Relaxed crystal structures

Y4P2S (R-3m), relaxed in r2SCAN:
{"group": "R-3m", "cell": {"a": 3.943, "c": 38.331}, "sites": [["S", "3a", 0, 0, 0], ["Y", "6c", 0, 0, 0.1264], ["Y", "6c", 0, 0, 0.3777], ["P", "6c", 0, 0, 0.2481]]}

Y8AuP3S4 (R-3m), relaxed in r2SCAN:
{"group": "R-3m", "cell": {"a": 7.957, "c": 19.62}, "sites": [["Au", "3a", 0, 0, 0], ["P", "9e", 0.5, 0, 0], ["S", "3b", 0, 0, 0.5], ["S", "9d", 0.5, 0, 0.5], ["Y", "6c", 0, 0, 0.2534], ["Y", "18h", 0.1703, 0.8297, 0.0835]]}

Y8CuP5S3 (P63/mmc), relaxed in r2SCAN:
{"group": "P6_3/mmc", "cell": {"a": 3.963, "c": 53.237}, "sites": [["S", "2a", 0, 0, 0], ["Y", "4f", "1/3", "2/3", 0.0315], ["P", "4f", "2/3", "1/3", 0.0609], ["Y", "4e", 0, 0, 0.0905], ["S", "4f", "1/3", "2/3", 0.1217], ["Y", "4f", "2/3", "1/3", 0.1538], ["P", "4e", 0, 0, 0.1827], ["Y", "4f", "1/3", "2/3", 0.2125], ["P", "2d", "2/3", "1/3", 0.25], ["Cu", "2b", 0, 0, 0.25]]}

Y10AuP5S4 (P4/mmm), relaxed in r2SCAN:
{"group": "P4/mmm", "cell": {"a": 3.99, "c": 28.2}, "sites": [["Au", "1a", 0, 0, 0], ["Y", "1c", 0.5, 0.5, 0], ["Y", "2g", 0, 0, 0.1058], ["P", "2h", 0.5, 0.5, 0.1031], ["S", "2g", 0, 0, 0.2031], ["Y", "2h", 0.5, 0.5, 0.202], ["Y", "2g", 0, 0, 0.3018], ["P", "2h", 0.5, 0.5, 0.3019], ["S", "2g", 0, 0, 0.4008], ["Y", "2h", 0.5, 0.5, 0.4012], ["Y", "1b", 0, 0, 0.5], ["P", "1d", 0.5, 0.5, 0.5]]}

Y7Cu2P3S5 (P3m1), relaxed in r2SCAN:
{"group": "P3m1", "cell": {"a": 3.932, "c": 25.691}, "sites": [["P", "1a", 0, 0, 0], ["Y", "1c", "2/3", "1/3", 0.06], ["S", "1b", "1/3", "2/3", 0.1284], ["Y", "1a", 0, 0, 0.1912], ["S", "1c", "2/3", "1/3", 0.2525], ["Y", "1b", "1/3", "2/3", 0.3178], ["P", "1a", 0, 0, 0.3793], ["Y", "1c", "2/3", "1/3", 0.4402], ["S", "1b", "1/3", "2/3", 0.5063], ["Y", "1a", 0, 0, 0.5702], ["S", "1c", "2/3", "1/3", 0.6298], ["Y", "1b", "1/3", "2/3", 0.6892], ["S", "1a", 0, 0, 0.7536], ["Y", "1c", "2/3", "1/3", 0.8226], ["P", "1b", "1/3", "2/3", 0.8821], ["Cu", "1a", 0, 0, 0.9069], ["Cu", "1b", "1/3", "2/3", 0.9754]]}

Y14Cu2P6S7 (R-3m), relaxed in r2SCAN:
{"group": "R-3m", "cell": {"a": 3.967, "c": 138.625}, "sites": [["S", "3a", 0, 0, 0], ["Y", "6c", 0, 0, 0.3455], ["P", "6c", 0, 0, 0.3099], ["Y", "6c", 0, 0, 0.0347], ["S", "6c", 0, 0, 0.3801], ["Y", "6c", 0, 0, 0.2744], ["P", "6c", 0, 0, 0.0702], ["Y", "6c", 0, 0, 0.4148], ["S", "6c", 0, 0, 0.2397], ["Y", "6c", 0, 0, 0.1057], ["P", "6c", 0, 0, 0.4503], ["Y", "6c", 0, 0, 0.205], ["S", "6c", 0, 0, 0.1403], ["Y", "6c", 0, 0, 0.4859], ["Cu", "6c", 0, 0, 0.1672]]}

Y16Cu2P8S7 (P-3m1), relaxed in r2SCAN:
{"group": "P-3m1", "cell": {"a": 3.975, "c": 52.629}, "sites": [["S", "1a", 0, 0, 0], ["Y", "2d", "1/3", "2/3", 0.0319], ["P", "2d", "2/3", "1/3", 0.0615], ["Y", "2c", 0, 0, 0.0911], ["S", "2d", "1/3", "2/3", 0.1231], ["Y", "2d", "2/3", "1/3", 0.1549], ["P", "2c", 0, 0, 0.1846], ["Y", "2d", "1/3", "2/3", 0.2143], ["S", "2d", "2/3", "1/3", 0.2461], ["Y", "2c", 0, 0, 0.2779], ["P", "2d", "1/3", "2/3", 0.3076], ["Y", "2d", "2/3", "1/3", 0.3373], ["S", "2c", 0, 0, 0.369], ["Y", "2d", "1/3", "2/3", 0.4013], ["P", "2d", "2/3", "1/3", 0.4307], ["Y", "2c", 0, 0, 0.4622], ["Cu", "2d", "1/3", "2/3", 0.4997]]}

Nd14Cu2P6S7 (R-3m), relaxed in r2SCAN:
{"group": "R-3m", "cell": {"a": 4.12, "c": 143.978}, "sites": [["S", "3a", 0, 0, 0], ["Nd", "6c", 0, 0, 0.3455], ["P", "6c", 0, 0, 0.3098], ["Nd", "6c", 0, 0, 0.0349], ["S", "6c", 0, 0, 0.3803], ["Nd", "6c", 0, 0, 0.2742], ["P", "6c", 0, 0, 0.0704], ["Nd", "6c", 0, 0, 0.4152], ["S", "6c", 0, 0, 0.2394], ["Nd", "6c", 0, 0, 0.106], ["P", "6c", 0, 0, 0.4507], ["Nd", "6c", 0, 0, 0.2044], ["S", "6c", 0, 0, 0.1407], ["Nd", "6c", 0, 0, 0.4861], ["Cu", "6c", 0, 0, 0.1668]]}

Nd14Cu2P6S7 (P63/mmc), relaxed in r2SCAN:
{"group": "P6_3/mmc", "cell": {"a": 4.121, "c": 95.959}, "sites": [["S", "2a", 0, 0, 0], ["Nd", "4f", "1/3", "2/3", 0.0182], ["P", "4f", "2/3", "1/3", 0.0352], ["Nd", "4e", 0, 0, 0.0522], ["S", "4f", "1/3", "2/3", 0.0705], ["Nd", "4f", "2/3", "1/3", 0.0886], ["P", "4e", 0, 0, 0.1056], ["Nd", "4f", "1/3", "2/3", 0.1227], ["S", "4f", "2/3", "1/3", 0.1409], ["Nd", "4e", 0, 0, 0.159], ["P", "4f", "1/3", "2/3", 0.176], ["Nd", "4f", "2/3", "1/3", 0.1933], ["S", "4e", 0, 0, 0.2112], ["Nd", "4f", "1/3", "2/3", 0.2293], ["Cu", "2b", 0, 0, 0.25], ["Cu", "2d", "2/3", "1/3", 0.25]]}

Nd14Cu2P6S7 (Pmmm), relaxed in r2SCAN:
{"group": "Pmmm", "cell": {"a": 4.076, "b": 4.119, "c": 41.094}, "sites": [["Nd", "1a", 0, 0, 0], ["Cu", "2t", 0.5, 0.5, 0.029], ["P", "2r", 0, 0.5, 0.063], ["Nd", "2s", 0.5, 0, 0.0805], ["Nd", "2r", 0, 0.5, 0.1462], ["S", "2s", 0.5, 0, 0.148], ["Nd", "2s", 0.5, 0, 0.2167], ["P", "2r", 0, 0.5, 0.2169], ["Nd", "2r", 0, 0.5, 0.2865], ["S", "2s", 0.5, 0, 0.2882], ["Nd", "2s", 0.5, 0, 0.3597], ["S", "2r", 0, 0.5, 0.3577], ["Nd", "2r", 0, 0.5, 0.4287], ["P", "2s", 0.5, 0, 0.4294], ["Nd", "1d", 0.5, 0, 0.5], ["S", "1g", 0, 0.5, 0.5]]}
